Relaxed structures from a DFT study of interstitial H in amorphous In-Ga-Zn oxide (In:Ga:Zn = 5:1:3)

They can include metastable forms and reference structures, such as a clean host or a free molecule. Learned potentials proposed many of the starting structures, and made any amorphous part.

A periodic cell (Ga8HIn40O96Zn24, charge +1), relaxed in r2SCAN:
169
Lattice="13.0195 0 0 0 13.0195 0 0 0 13.0195" pbc="T T T"
In 12.855 6.331 0.128
O 10.835 10.479 0.107
O 0.572 8.477 0.196
In 1.296 1.116 0.264
O 11.1 7.309 0.426
In 4.052 12.239 0.47
O 12.204 0.557 0.626
O 9.52 2.301 0.559
In 8.947 7.331 0.56
In 2.68 8.861 0.572
In 11.601 2.749 0.728
In 7.902 3.73 0.723
O 6.935 7.956 0.657
O 3.979 5.194 0.818
O 2.571 10.885 0.92
In 2.066 4.242 1.033
Ga 6.269 9.646 0.961
O 5.886 3.116 1.143
In 5.12 6.974 1.147
Zn 8.939 0.559 1.403
In 11.843 9.126 1.401
O 0.594 2.757 1.475
Zn 9.328 10.771 1.502
O 4.747 9.03 1.821
O 7.39 10.84 1.788
Zn 5.776 1.215 1.873
O 0.597 5.772 2.017
O 9.671 8.929 2.029
O 2.186 0.483 2.115
O 11.014 3.83 2.45
Zn 1.548 11.527 2.421
Zn 11.952 12.759 2.377
O 12.717 10.913 2.527
O 10.038 12.349 2.538
O 2.272 8.371 2.573
O 4.838 12.549 2.563
O 7.525 0.672 2.716
In 4.729 4.11 2.67
O 8.856 6.292 2.655
O 7.885 3.928 2.783
O 2.711 3.571 2.928
O 5.498 6.054 2.958
Ga 1.492 2.026 3.269
Zn 0.888 7.403 3.324
Ga 9.599 4.524 3.397
O 12.068 8.329 3.406
In 12.529 4.793 3.528
In 6.555 11.738 3.496
O 13.008 0.837 3.583
O 5.39 2.296 3.588
Zn 7.241 5.811 3.617
In 3.69 9.45 3.613
In 10.028 7.708 3.702
Zn 3.384 12.888 3.846
In 7.502 2.24 4.076
O 2.524 11.136 4.136
H 4.747 7.165 4.165
O 10.791 5.738 4.351
Zn 9.587 12.186 4.402
O 0.588 3.302 4.457
In 12.434 10.207 4.512
O 5.442 10.262 4.506
O 0.799 6.182 4.843
O 2.764 1.395 4.86
O 9.17 3.338 4.871
O 4.289 7.66 4.89
O 4.179 4.502 5.063
In 2.14 4.565 5.072
O 7.771 12.284 5.14
O 10.476 10.621 5.233
Ga 12.739 0.629 5.336
O 10.826 0.568 5.541
In 4.618 2.441 5.529
O 6.985 5.499 5.502
O 9.033 7.963 5.516
O 0.905 9.162 5.487
O 0.048 11.881 5.818
O 6.688 2.365 5.985
Zn 10.336 2.36 6.065
Zn 5.103 5.859 6.149
In 5.357 9.075 6.213
Zn 10.742 5.773 6.271
Zn 0.443 7.496 6.317
In 1.867 10.743 6.44
O 11.435 3.952 6.643
In 7.819 3.965 6.709
Zn 7.903 6.898 6.717
O 0.393 1.612 6.752
O 3.249 12.249 6.829
Ga 7.35 12.041 6.929
In 10.079 8.94 6.973
In 10.976 11.979 6.958
O 1.501 4.38 7.092
O 11.586 7.295 7.136
In 2.348 1.002 7.225
O 6.104 7.428 7.178
Ga 0.016 3.359 7.292
O 3.577 9.531 7.303
O 3.867 2.354 7.439
O 9.144 5.472 7.408
O 6.324 10.554 7.394
O 9.215 2.561 7.65
O 11.561 10.078 7.661
O 8.989 11.774 7.804
O 6.367 0.24 7.888
O 4.383 5.395 7.949
Zn 4.501 11.291 7.95
O 1.223 7.491 8.115
Zn 7.593 1.69 8.353
O 8.662 8.583 8.548
O 11.933 12.74 8.613
O 6.805 3.541 8.673
In 10.348 4.084 8.684
In 2.144 5.567 8.695
O 1.379 10.622 8.668
O 12.291 3.147 9.014
In 4.698 3.526 8.979
In 5.378 6.897 9.143
In 2.579 8.819 9.074
Zn 7.063 9.71 9.111
In 12.26 7.195 9.186
O 1.721 0.725 9.295
In 12.322 10.819 9.396
Zn 5.694 0.041 9.724
O 5.425 8.881 9.707
Ga 8.839 12.009 9.684
In 12.597 1.242 9.8
O 0.313 5.582 9.807
O 7.309 6.363 9.814
O 8.227 0.714 9.924
O 10.412 6.211 9.888
O 3.322 6.936 9.883
Ga 8.873 7.335 9.928
O 4.288 11.67 9.854
O 2.8 3.979 9.993
O 4.765 1.736 10.296
O 7.23 11.302 10.312
In 2.188 11.842 10.328
O 9.418 3.693 10.496
O 12.172 8.891 10.451
O 10.313 11.191 10.454
In 7.377 4.457 10.574
In 2.649 1.995 10.76
Zn 0.284 4.121 11.024
O 5.25 4.587 11.025
Zn 4.682 9.99 11.042
O 2.541 9.748 11.057
O 11.046 1.109 11.186
O 0.127 11.537 11.249
O 0.626 2.21 11.445
Zn 10.416 9.443 11.432
In 9.097 1.728 11.48
O 9.027 8.194 11.549
Zn 10.245 5.133 11.629
In 3.501 5.679 11.66
Zn 0.585 9.624 11.671
O 7.295 2.814 11.896
O 2.647 0.049 12.02
Zn 7.02 12.105 12.205
In 11.187 12.318 12.172
In 5.191 2.562 12.257
O 1.498 5.327 12.327
O 11.848 4.458 12.453
O 3.942 7.604 12.55
O 5.513 10.738 12.645
O 8.562 5.397 12.662
O 8.834 12.735 12.667
O 3.087 2.658 12.792
O 5.656 0.486 12.965

A periodic cell (Ga8HIn40O96Zn24, charge +1), relaxed in HSE06:
169
Lattice="13.0195 0 0 0 13.0195 0 0 0 13.0195" pbc="T T T"
O 10.841 10.482 0.114
In 12.856 6.324 0.152
O 0.575 8.48 0.206
In 1.291 1.115 0.26
O 11.114 7.31 0.444
In 4.057 12.232 0.457
O 12.204 0.561 0.623
O 9.531 2.312 0.553
In 8.957 7.329 0.568
In 2.672 8.846 0.603
In 11.604 2.759 0.742
In 7.905 3.728 0.705
O 6.941 7.949 0.668
O 3.979 5.199 0.8
O 2.6 10.868 0.913
In 2.072 4.229 1.015
Ga 6.272 9.639 0.97
O 5.896 3.117 1.119
In 5.127 6.974 1.144
Zn 8.944 0.566 1.412
O 0.596 2.758 1.449
In 11.841 9.127 1.401
Zn 9.334 10.768 1.529
O 4.759 9.013 1.832
O 7.389 10.821 1.815
Zn 5.781 1.212 1.863
O 0.599 5.772 2.024
O 9.68 8.919 2.033
O 2.168 0.477 2.106
Zn 1.559 11.505 2.409
Zn 11.963 12.769 2.382
O 11.027 3.836 2.457
O 12.72 10.917 2.533
O 10.043 12.357 2.547
In 4.718 4.106 2.624
O 2.277 8.382 2.594
O 4.848 12.547 2.556
O 7.524 0.689 2.727
O 8.864 6.3 2.685
O 7.9 3.941 2.756
O 2.72 3.558 2.888
O 5.487 6.033 2.939
Ga 1.51 2.028 3.269
Zn 0.886 7.407 3.33
Ga 9.609 4.536 3.389
O 12.067 8.346 3.403
In 12.538 4.798 3.526
In 6.548 11.734 3.5
O 13.009 0.862 3.597
O 5.385 2.33 3.565
Zn 7.228 5.8 3.607
In 3.706 9.453 3.611
In 10.044 7.707 3.705
Zn 3.376 12.879 3.828
In 7.484 2.279 4.048
O 2.535 11.123 4.124
H 4.747 7.17 4.167
O 10.812 5.739 4.349
O 0.614 3.328 4.438
Zn 9.588 12.186 4.414
In 12.431 10.22 4.51
O 5.444 10.256 4.513
O 2.783 1.398 4.84
O 9.158 3.349 4.85
O 0.804 6.194 4.853
O 4.298 7.668 4.886
O 4.14 4.511 5.074
In 2.122 4.583 5.105
O 7.762 12.25 5.139
O 10.496 10.636 5.239
Ga 12.745 0.631 5.345
In 4.604 2.464 5.5
O 6.976 5.497 5.502
O 9.079 7.96 5.529
O 0.875 9.184 5.515
O 10.839 0.575 5.563
O 0.051 11.887 5.816
O 6.667 2.392 5.944
Zn 10.323 2.372 6.047
Zn 5.095 5.86 6.149
In 5.348 9.081 6.218
Zn 10.74 5.77 6.274
Zn 0.443 7.505 6.336
In 1.842 10.748 6.458
O 0.423 1.628 6.741
O 11.434 3.949 6.652
In 7.804 3.959 6.699
Zn 7.902 6.893 6.687
O 3.215 12.245 6.842
Ga 7.349 12.034 6.93
In 10.091 8.914 7.01
In 10.976 11.978 6.964
O 1.481 4.397 7.111
In 2.357 1.008 7.238
O 11.589 7.285 7.167
O 6.108 7.442 7.171
Ga 0.009 3.358 7.309
O 3.566 9.521 7.307
O 3.87 2.356 7.417
O 9.132 5.455 7.398
O 6.31 10.559 7.394
O 9.197 2.573 7.63
O 11.535 10.089 7.678
O 8.988 11.784 7.804
O 6.386 0.247 7.886
Zn 4.475 11.27 7.947
O 4.395 5.404 7.96
O 1.224 7.482 8.137
Zn 7.607 1.69 8.372
O 8.671 8.573 8.567
O 11.947 12.735 8.611
O 6.784 3.534 8.661
In 10.328 4.069 8.673
In 2.14 5.566 8.716
O 1.37 10.617 8.67
O 12.26 3.125 9.008
In 4.681 3.527 8.965
In 5.386 6.906 9.133
In 2.566 8.814 9.07
Zn 7.065 9.718 9.114
In 12.258 7.174 9.205
O 1.724 0.724 9.3
In 12.32 10.819 9.399
Zn 5.638 0.059 9.684
O 5.441 8.871 9.717
Ga 8.851 12.016 9.684
In 12.591 1.237 9.802
O 0.311 5.568 9.807
O 7.3 6.351 9.832
O 4.27 11.67 9.847
O 8.28 0.725 9.922
O 10.406 6.203 9.883
O 3.332 6.933 9.884
Ga 8.866 7.32 9.941
O 2.798 3.967 9.977
O 4.748 1.748 10.289
O 7.247 11.311 10.309
In 2.177 11.84 10.327
O 12.177 8.882 10.439
O 9.403 3.694 10.483
In 7.357 4.433 10.546
O 10.319 11.194 10.46
In 2.643 1.995 10.761
Zn 0.285 4.123 11.046
O 5.24 4.574 11.028
O 2.541 9.746 11.026
Zn 4.677 9.987 11.039
O 11.05 1.089 11.185
O 0.127 11.522 11.243
O 0.629 2.203 11.435
Zn 10.419 9.446 11.434
In 9.111 1.727 11.488
Zn 10.237 5.122 11.623
O 9.047 8.176 11.559
In 3.508 5.69 11.664
Zn 0.594 9.606 11.66
O 7.302 2.817 11.885
O 2.632 0.039 12.024
In 5.192 2.565 12.244
Zn 7.026 12.104 12.196
In 11.192 12.312 12.175
O 1.502 5.34 12.337
O 11.847 4.462 12.463
O 3.925 7.604 12.574
O 8.587 5.399 12.694
O 5.522 10.729 12.651
O 8.832 12.747 12.675
O 3.093 2.656 12.773
O 5.637 0.486 12.953

A periodic cell (Ga8HIn40O96Zn24, charge +1), relaxed in r2SCAN:
169
Lattice="13.0195 0 0 0 13.0195 0 0 0 13.0195" pbc="T T T"
O 5.545 0.588 0.1
In 12.858 6.34 0.122
O 10.816 10.47 0.086
O 0.541 8.463 0.181
In 1.276 1.132 0.292
In 2.727 8.939 0.306
O 9.54 2.323 0.546
In 8.947 7.311 0.539
O 11.081 7.255 0.489
O 12.195 0.562 0.619
O 6.95 7.975 0.629
In 3.906 12.383 0.626
In 11.612 2.767 0.729
In 7.911 3.728 0.746
O 3.976 5.194 0.857
Ga 6.273 9.659 0.918
O 2.506 10.917 0.856
In 2.064 4.263 1.051
In 5.147 6.955 1.105
O 5.896 3.197 1.181
In 11.801 9.09 1.392
Zn 9.062 0.643 1.489
O 0.591 2.786 1.49
Zn 9.359 10.794 1.51
O 4.718 9.024 1.706
O 7.389 10.929 1.696
O 2.401 0.672 2.036
Zn 5.727 1.271 1.972
O 0.626 5.816 2.018
O 9.639 8.937 2.025
Zn 12.066 12.724 2.369
O 11.042 3.811 2.468
O 2.121 8.687 2.487
Zn 1.539 10.752 2.491
O 12.645 10.84 2.548
O 10.105 12.362 2.548
O 8.866 6.259 2.626
O 4.847 12.52 2.643
O 7.539 0.69 2.703
In 4.736 4.158 2.715
O 7.919 3.902 2.815
O 2.712 3.65 2.966
O 5.537 6.101 2.961
Ga 1.564 2.051 3.278
Zn 0.942 7.453 3.293
Ga 9.627 4.483 3.423
O 12.056 8.3 3.411
In 12.565 4.808 3.517
In 6.583 11.74 3.499
O 0.11 0.794 3.569
O 5.404 2.333 3.615
Zn 7.273 5.797 3.637
In 3.799 9.396 3.554
In 10.035 7.662 3.665
Zn 3.243 12.838 3.777
In 7.517 2.22 4.109
H 4.76 7.109 4.149
O 2.581 11.041 4.146
O 10.809 5.703 4.358
O 5.585 10.129 4.407
Zn 9.623 12.213 4.402
O 0.597 3.309 4.466
In 12.376 10.167 4.561
O 2.771 1.39 4.842
O 0.871 6.219 4.807
O 4.25 7.639 4.82
O 9.19 3.299 4.906
O 4.211 4.488 5.083
In 2.163 4.572 5.07
O 7.799 12.328 5.123
Ga 12.794 0.594 5.318
O 10.434 10.613 5.26
O 10.872 0.55 5.523
In 4.607 2.4 5.544
O 7.031 5.476 5.525
O 9.073 7.895 5.489
O 0.885 9.145 5.487
O 0.059 11.845 5.811
O 6.685 2.348 6.006
Zn 10.362 2.321 6.092
Zn 5.17 5.792 6.185
In 5.326 9.029 6.164
Zn 10.757 5.734 6.28
Zn 0.523 7.469 6.338
In 1.885 10.701 6.449
O 0.419 1.593 6.742
In 7.839 3.919 6.742
O 11.443 3.913 6.669
Zn 7.949 6.883 6.765
O 3.254 12.241 6.794
In 10.161 8.884 6.899
Ga 7.36 12.044 6.901
In 10.951 11.988 6.981
O 1.5 4.399 7.083
O 11.642 7.253 7.123
O 6.115 7.421 7.18
In 2.347 0.963 7.272
Ga 0.041 3.337 7.29
O 3.591 9.539 7.264
O 6.336 10.534 7.266
O 9.169 5.406 7.429
O 3.862 2.329 7.46
O 9.233 2.475 7.694
O 11.556 10.081 7.654
O 6.332 0.217 7.844
O 8.971 11.836 7.825
Zn 4.545 11.325 7.906
O 4.412 5.372 7.957
O 1.284 7.533 8.149
Zn 7.615 1.62 8.371
O 8.703 8.368 8.393
O 11.998 12.726 8.581
O 6.814 3.482 8.699
In 10.376 4.037 8.708
In 2.146 5.58 8.69
O 1.456 10.617 8.701
Zn 7.085 9.457 8.791
O 12.326 3.115 9.022
In 4.696 3.519 8.989
In 5.377 6.867 9.171
In 12.295 7.193 9.177
In 2.746 8.84 9.157
O 1.733 0.691 9.33
In 12.381 10.814 9.364
O 5.28 8.91 9.553
Zn 5.691 0.215 9.715
Ga 8.713 11.866 9.721
In 12.598 1.208 9.82
O 0.318 5.569 9.794
O 7.311 6.337 9.814
O 4.369 11.751 9.818
O 10.445 6.129 9.875
O 3.342 6.89 9.896
Ga 8.917 7.25 9.895
O 2.791 3.983 9.99
O 7.913 0.527 10.051
O 7.318 10.794 10.18
O 4.74 1.798 10.348
O 12.094 8.894 10.407
O 10.292 11.213 10.438
In 2.248 11.789 10.403
O 9.399 3.619 10.5
In 7.379 4.424 10.591
In 2.621 2 10.771
Zn 5.446 10.353 10.816
Zn 0.278 4.114 11.019
O 5.262 4.597 11.037
O 10.96 1.06 11.121
O 2.391 9.7 11.133
O 0.095 11.555 11.24
Zn 10.331 9.484 11.378
In 9.014 1.645 11.476
O 0.586 2.198 11.466
O 9.068 8.118 11.506
Zn 10.232 5.075 11.627
Zn 0.463 9.601 11.649
In 3.478 5.624 11.656
O 7.274 2.786 11.93
O 2.632 0.088 12.024
In 11.208 12.304 12.151
In 5.159 2.639 12.314
O 1.48 5.314 12.325
O 11.849 4.462 12.45
O 3.955 7.52 12.519
O 8.543 5.375 12.638
O 5.577 10.86 12.675
O 3.065 2.734 12.763
Zn 6.99 12.271 12.824
O 8.823 12.773 12.752

A periodic cell (Ga8HIn40O96Zn24, charge +1), relaxed in HSE06:
169
Lattice="13.0195 0 0 0 13.0195 0 0 0 13.0195" pbc="T T T"
O 5.513 0.589 0.111
In 12.859 6.338 0.144
O 10.819 10.475 0.091
O 0.54 8.464 0.189
In 1.252 1.141 0.281
In 2.724 8.935 0.307
O 9.549 2.333 0.547
In 8.957 7.306 0.541
O 11.09 7.263 0.491
O 12.192 0.567 0.618
O 6.961 7.962 0.646
In 11.609 2.784 0.745
In 7.913 3.727 0.731
In 3.866 12.432 0.659
O 3.977 5.201 0.842
Ga 6.29 9.652 0.926
O 2.551 10.901 0.864
In 2.07 4.255 1.035
In 5.149 6.961 1.105
O 5.904 3.202 1.16
In 11.797 9.093 1.391
Zn 9.059 0.648 1.502
O 0.591 2.791 1.466
Zn 9.363 10.794 1.534
O 4.741 9.011 1.714
O 7.391 10.91 1.739
O 2.393 0.662 2.005
Zn 5.736 1.277 1.978
O 0.623 5.81 2.022
O 9.652 8.93 2.028
Zn 12.074 12.733 2.375
O 11.053 3.818 2.478
O 2.135 8.679 2.479
Zn 1.543 10.732 2.479
O 12.652 10.842 2.553
O 10.109 12.369 2.561
O 7.54 0.713 2.726
In 4.727 4.162 2.676
O 8.878 6.269 2.656
O 4.854 12.536 2.66
O 7.932 3.922 2.789
O 2.719 3.646 2.936
O 5.523 6.089 2.949
Ga 1.589 2.053 3.279
Zn 0.941 7.452 3.284
Ga 9.635 4.503 3.416
O 12.06 8.316 3.403
In 12.572 4.81 3.518
In 3.807 9.398 3.538
In 6.572 11.733 3.511
O 0.128 0.804 3.579
O 5.4 2.378 3.598
Zn 7.26 5.798 3.628
In 10.053 7.666 3.667
Zn 3.241 12.821 3.788
In 7.501 2.271 4.085
H 4.745 7.116 4.148
O 2.584 11.024 4.134
O 0.619 3.328 4.447
O 10.831 5.708 4.355
O 5.566 10.132 4.419
Zn 9.624 12.207 4.415
In 12.379 10.179 4.556
O 2.792 1.395 4.814
O 0.88 6.228 4.809
O 4.242 7.656 4.806
O 9.182 3.314 4.887
O 4.176 4.496 5.095
In 2.149 4.586 5.088
O 7.793 12.285 5.122
Ga 12.807 0.595 5.325
O 10.459 10.62 5.269
O 10.89 0.556 5.541
In 4.595 2.423 5.522
O 7.028 5.473 5.526
O 9.116 7.894 5.496
O 0.857 9.164 5.517
O 0.064 11.849 5.812
O 6.667 2.377 5.971
Zn 10.354 2.336 6.071
Zn 5.169 5.781 6.187
In 5.303 9.031 6.164
Zn 10.758 5.732 6.28
Zn 0.528 7.473 6.35
In 1.863 10.7 6.471
O 0.454 1.606 6.731
In 7.829 3.914 6.736
O 11.447 3.911 6.669
Zn 7.95 6.884 6.741
O 3.221 12.234 6.81
In 10.176 8.868 6.923
Ga 7.356 12.034 6.902
In 10.954 11.991 6.987
O 1.485 4.414 7.095
O 11.647 7.247 7.145
O 6.111 7.432 7.161
In 2.356 0.963 7.302
Ga 0.038 3.335 7.299
O 3.573 9.527 7.275
O 6.315 10.537 7.258
O 3.867 2.324 7.443
O 9.162 5.391 7.419
O 9.223 2.488 7.673
O 11.526 10.096 7.677
O 6.357 0.228 7.843
O 8.974 11.848 7.816
Zn 4.515 11.291 7.909
O 4.429 5.37 7.969
O 1.288 7.518 8.167
Zn 7.638 1.618 8.395
O 8.705 8.35 8.392
O 12.004 12.724 8.585
O 6.799 3.473 8.691
In 10.36 4.025 8.696
In 2.142 5.574 8.708
O 1.448 10.61 8.714
Zn 7.088 9.456 8.772
O 12.297 3.097 9.01
In 4.684 3.514 8.98
In 5.384 6.871 9.154
In 12.293 7.173 9.187
In 2.728 8.826 9.164
O 1.734 0.689 9.344
In 12.379 10.816 9.368
O 5.297 8.897 9.551
Zn 5.639 0.219 9.666
Ga 8.725 11.875 9.712
In 12.588 1.21 9.822
O 0.317 5.558 9.794
O 7.301 6.321 9.825
O 4.351 11.738 9.817
O 10.439 6.119 9.864
O 3.353 6.882 9.895
Ga 8.909 7.233 9.896
O 2.793 3.971 9.978
O 7.959 0.538 10.052
O 7.326 10.804 10.142
O 4.728 1.799 10.344
O 12.096 8.882 10.389
O 10.291 11.215 10.446
In 2.239 11.779 10.416
O 9.386 3.616 10.486
In 7.363 4.401 10.567
In 2.617 1.999 10.776
Zn 5.473 10.352 10.807
Zn 0.282 4.124 11.044
O 5.254 4.577 11.044
O 10.963 1.041 11.126
O 2.382 9.688 11.124
O 0.088 11.536 11.239
Zn 10.331 9.484 11.377
In 9.026 1.64 11.49
O 0.587 2.2 11.451
O 9.08 8.103 11.504
Zn 10.227 5.063 11.618
Zn 0.458 9.575 11.637
In 3.489 5.63 11.659
O 7.28 2.787 11.922
O 2.602 0.084 12.029
In 11.219 12.296 12.152
In 5.162 2.638 12.306
O 1.487 5.33 12.335
O 11.847 4.469 12.462
O 3.944 7.517 12.537
O 3.072 2.737 12.748
O 8.566 5.375 12.663
O 5.625 10.838 12.67
Zn 6.972 12.279 12.834
O 8.802 12.791 12.771

A periodic cell (Ga8HIn40O96Zn24, charge +1), relaxed in r2SCAN:
169
Lattice="13.0195 0 0 0 13.0195 0 0 0 13.0195" pbc="T T T"
O 5.545 0.507 0.134
In 12.85 6.33 0.114
O 10.818 10.464 0.094
O 0.532 8.462 0.195
In 1.279 1.111 0.258
In 2.714 8.92 0.353
O 9.507 2.329 0.52
O 6.933 7.962 0.516
O 12.195 0.556 0.611
O 11.087 7.229 0.568
In 8.95 7.301 0.561
In 11.604 2.749 0.704
O 4.03 5.11 0.689
In 3.877 12.335 0.669
In 7.873 3.731 0.751
O 2.466 10.884 0.883
In 2.085 4.247 0.986
Ga 6.256 9.617 0.961
In 5.146 6.898 1.063
O 5.896 3.086 1.193
O 0.596 2.774 1.435
In 11.806 9.09 1.414
Zn 9.082 0.649 1.493
Zn 9.367 10.784 1.537
O 7.39 10.894 1.722
O 4.737 8.944 1.768
O 2.423 0.631 2.003
Zn 5.75 1.181 2.025
O 0.632 5.784 1.994
O 9.631 8.928 2.039
Zn 12.11 12.681 2.348
O 11.007 3.791 2.443
O 2.168 8.606 2.532
O 10.135 12.354 2.534
Zn 1.627 10.644 2.593
O 12.714 10.815 2.554
O 7.58 0.657 2.728
In 4.747 4.085 2.693
O 8.825 6.276 2.673
O 4.859 12.473 2.674
O 7.901 3.895 2.812
O 5.579 5.973 2.836
O 2.722 3.603 2.882
Ga 1.6 2.011 3.228
Zn 0.91 7.407 3.262
Ga 9.6 4.51 3.397
O 12.063 8.311 3.439
O 0.129 0.785 3.53
In 12.555 4.762 3.474
O 5.42 2.271 3.629
In 6.569 11.656 3.554
Zn 7.227 5.862 3.711
In 10.041 7.666 3.683
In 3.876 9.116 3.693
Zn 3.261 12.751 3.825
In 7.534 2.213 4.11
O 2.692 10.924 4.209
O 10.827 5.699 4.321
O 0.608 3.272 4.408
Zn 9.617 12.237 4.385
O 5.632 10.048 4.471
In 12.402 10.195 4.576
O 2.772 1.349 4.815
O 0.857 6.183 4.78
O 9.16 3.372 4.918
O 4.179 4.41 5.001
In 2.144 4.535 5.037
O 7.799 12.328 5.135
O 4.233 7.663 5.195
O 10.454 10.649 5.239
Ga 12.801 0.64 5.281
O 10.877 0.596 5.491
In 4.611 2.368 5.54
O 9.1 7.897 5.519
O 0.895 9.166 5.523
O 6.914 5.653 5.612
O 0.098 11.895 5.793
Zn 4.94 5.971 5.907
O 6.692 2.393 6.004
Zn 10.34 2.36 6.076
Zn 10.75 5.74 6.243
Zn 0.507 7.45 6.273
In 5.313 9.05 6.311
In 1.926 10.704 6.463
O 0.405 1.624 6.73
O 11.446 3.929 6.664
In 7.785 4.011 6.717
Zn 7.941 6.948 6.835
O 3.27 12.265 6.79
In 10.245 8.893 6.881
In 10.981 12.03 6.948
Ga 7.37 12.057 6.918
O 1.506 4.396 7.061
O 11.664 7.237 7.096
In 2.319 0.971 7.251
Ga 0.035 3.361 7.309
O 3.846 2.329 7.448
O 9.174 5.439 7.397
O 6.343 10.582 7.356
O 3.651 9.625 7.539
O 6.373 7.808 7.61
O 11.625 10.132 7.604
O 9.213 2.524 7.668
O 6.31 0.25 7.824
O 4.407 5.463 7.793
O 9.003 11.916 7.81
Zn 4.588 11.447 7.931
O 1.235 7.541 8.093
Zn 7.604 1.655 8.299
O 8.979 8.454 8.502
In 2.199 5.633 8.608
O 11.956 12.766 8.594
O 6.797 3.501 8.655
In 10.354 4.056 8.693
O 1.394 10.687 8.703
Zn 7.23 9.365 8.774
In 4.691 3.598 8.897
O 12.316 3.145 9.038
In 5.439 6.732 9.223
In 12.309 7.182 9.158
In 2.517 8.857 9.169
O 1.739 0.704 9.318
In 12.333 10.846 9.375
Zn 5.731 0.297 9.722
O 7.502 6.293 9.717
Ga 8.733 11.912 9.69
In 12.574 1.228 9.833
O 0.403 5.595 9.762
O 3.366 7.007 9.81
O 10.539 6.064 9.885
Ga 9.053 7.227 9.897
O 4.416 11.789 9.864
O 7.893 0.563 10.027
O 2.829 4.037 9.953
O 7.359 10.806 10.097
O 4.76 1.885 10.339
O 5.856 8.597 10.306
O 12.106 8.898 10.394
O 10.285 11.231 10.446
In 2.241 11.804 10.408
O 9.383 3.6 10.495
In 7.379 4.43 10.545
In 2.623 2.04 10.718
O 5.29 4.995 10.679
Zn 5.548 10.508 10.816
Zn 0.26 4.137 10.972
O 10.941 1.084 11.147
H 6.385 8.296 11.065
O 2.35 9.725 11.134
O 0.07 11.582 11.251
O 0.598 2.214 11.437
Zn 10.324 9.496 11.375
In 8.977 1.657 11.475
O 9.12 8.082 11.528
Zn 10.214 5.027 11.646
In 3.453 5.677 11.581
Zn 0.431 9.64 11.69
O 7.194 2.839 11.901
O 2.658 0.081 12.018
In 11.184 12.315 12.165
O 1.472 5.326 12.295
In 5.14 2.466 12.376
O 11.854 4.449 12.431
O 3.912 7.525 12.528
O 3.067 2.699 12.715
O 8.551 5.368 12.667
O 5.574 10.833 12.729
O 8.813 12.776 12.755
Zn 7.009 12.209 12.933
